Relaxed crystal structures

Ti5Si3O (P63/mcm), relaxed in r2SCAN:
{"group": "P6_3/mcm", "cell": {"a": 7.408, "c": 5.119}, "sites": [["Ti", "4d", "1/3", "2/3", 0], ["Ti", "6g", 0.2373, 0, 0.25], ["Si", "6g", 0.5923, 0, 0.25], ["O", "2b", 0, 0, 0]]}

Ti5Sn3S (P63/mcm), relaxed in r2SCAN:
{"group": "P6_3/mcm", "cell": {"a": 8.095, "c": 5.659}, "sites": [["Ti", "4d", "1/3", "2/3", 0], ["Ti", "6g", 0.2476, 0, 0.25], ["Sn", "6g", 0.5978, 0, 0.25], ["S", "2b", 0, 0, 0]]}

Ti5Pb3O (P63/mcm), relaxed in r2SCAN:
{"group": "P6_3/mcm", "cell": {"a": 8.142, "c": 5.499}, "sites": [["Ti", "4d", "1/3", "2/3", 0], ["Ti", "6g", 0.2133, 0, 0.25], ["Pb", "6g", 0.599, 0, 0.25], ["O", "2b", 0, 0, 0]]}

Zr5Pb3Te (P63/mcm), relaxed in PBEsol:
{"group": "P6_3/mcm", "cell": {"a": 8.762, "c": 6.106}, "sites": [["Zr", "4d", "1/3", "2/3", 0], ["Zr", "6g", 0.2768, 0, 0.25], ["Pb", "6g", 0.6116, 0, 0.25], ["Te", "2b", 0, 0, 0]]}

Ti5Sn3Se (P63/mcm), relaxed in r2SCAN:
{"group": "P6_3/mcm", "cell": {"a": 8.169, "c": 5.728}, "sites": [["Ti", "4d", "1/3", "2/3", 0], ["Ti", "6g", 0.2603, 0, 0.25], ["Sn", "6g", 0.6011, 0, 0.25], ["Se", "2b", 0, 0, 0]]}

Hf5Pb3O (P63/mcm), relaxed in PBEsol:
{"group": "P6_3/mcm", "cell": {"a": 8.418, "c": 5.694}, "sites": [["Hf", "4d", "1/3", "2/3", 0], ["Hf", "6g", 0.2285, 0, 0.25], ["Pb", "6g", 0.6, 0, 0.25], ["O", "2b", 0, 0, 0]]}

Zr5Pb3Po (P63/mcm), relaxed in PBEsol:
{"group": "P6_3/mcm", "cell": {"a": 8.832, "c": 6.136}, "sites": [["Zr", "4d", "1/3", "2/3", 0], ["Zr", "6g", 0.2863, 0, 0.25], ["Pb", "6g", 0.6163, 0, 0.25], ["Po", "2b", 0, 0, 0]]}

Zr5Si3S (P63/mcm), relaxed in PBEsol:
{"group": "P6_3/mcm", "cell": {"a": 8.015, "c": 5.738}, "sites": [["Zr", "4d", "1/3", "2/3", 0], ["Zr", "6g", 0.2611, 0, 0.25], ["Si", "6g", 0.6012, 0, 0.25], ["S", "2b", 0, 0, 0]]}

Zr5C3S (P63mc), relaxed in r2SCAN:
{"group": "P6_3mc", "cell": {"a": 3.385, "c": 28.339}, "sites": [["Zr", "2b", "1/3", "2/3", 0.0629], ["Zr", "2b", "1/3", "2/3", 0.6501], ["Zr", "2a", 0, 0, 0.2521], ["Zr", "2b", "1/3", "2/3", 0.3427], ["Zr", "2b", "1/3", "2/3", 0.9326], ["C", "2a", 0, 0, 0.1063], ["C", "2b", "1/3", "2/3", 0.7929], ["C", "2a", 0, 0, 0.3918], ["S", "2b", "1/3", "2/3", 0.498]]}

Zr5Si3O (P63/mcm), relaxed in r2SCAN:
{"group": "P6_3/mcm", "cell": {"a": 7.928, "c": 5.569}, "sites": [["Zr", "4d", "1/3", "2/3", 0], ["Zr", "6g", 0.2421, 0, 0.25], ["Si", "6g", 0.5984, 0, 0.25], ["O", "2b", 0, 0, 0]]}
